Relaxed surfaces of Ge5Te6 (R-3m)

Miller indices refer to the conventional cell with roughly a = 4.1 Å, c = 60.9 Å. A slab's termination, or an adsorbate's site, needn't be the most stable one. Unless it was free, the lattice is the bulk crystal's, which may come from another functional.

A (0001) slab (5 Ge and 6 Te atoms), relaxed in PBEsol:
11
Lattice="4.0474 0 0 -2.0237 3.5052 0 0 0 31.7344" pbc="T T F"
Te 0 0 7.199
Ge 2.024 1.168 8.685
Te 0 2.337 10.708
Ge 0 0 12.316
Te 2.024 1.168 14.152
Ge 0 2.337 15.867
Te 0 0 17.583
Ge 2.024 1.168 19.418
Te 0 2.337 21.026
Ge 0 0 23.049
Te 2.024 1.168 24.535

A (01-18) slab (20 Ge and 24 Te atoms), relaxed in PBEsol:
44
Lattice="4.0474 0 0 0 22.3765 0 0 0 26.8672" pbc="T T F"
Te 0 7.879 6.857
Te 2.024 3.871 7.404
Ge 0 5.531 7.959
Ge 0 1.394 8.232
Te 2.024 21.897 8.161
Ge 0 9.827 8.761
Te 2.024 17.655 8.789
Ge 0 19.632 8.898
Te 2.024 13.328 9.489
Ge 0 15.26 9.457
Te 2.024 8.652 10.19
Te 0 5.832 10.549
Ge 2.024 3.912 10.748
Te 0 1.746 10.92
Ge 2.024 22.121 11.311
Ge 2.024 17.873 11.564
Te 0 20.056 11.573
Te 0 15.946 12.122
Ge 2.024 13.665 12.19
Ge 2.024 9.532 12.832
Te 0 11.828 12.75
Te 2.024 4.423 13.43
Te 0 7.704 13.437
Ge 0 2.595 14.035
Te 2.024 0.3 14.117
Te 2.024 18.558 14.745
Ge 0 20.839 14.677
Te 2.024 14.448 15.294
Ge 0 16.631 15.303
Ge 0 12.383 15.556
Te 2.024 10.381 15.947
Ge 0 8.216 16.119
Te 2.024 6.295 16.318
Te 0 3.475 16.677
Ge 2.024 19.244 17.41
Te 0 21.176 17.378
Ge 2.024 14.872 17.97
Ge 2.024 2.3 18.106
Te 0 16.849 18.078
Ge 2.024 10.733 18.635
Te 0 12.607 18.706
Ge 2.024 6.597 18.908
Te 0 8.256 19.463
Te 2.024 4.248 20.01
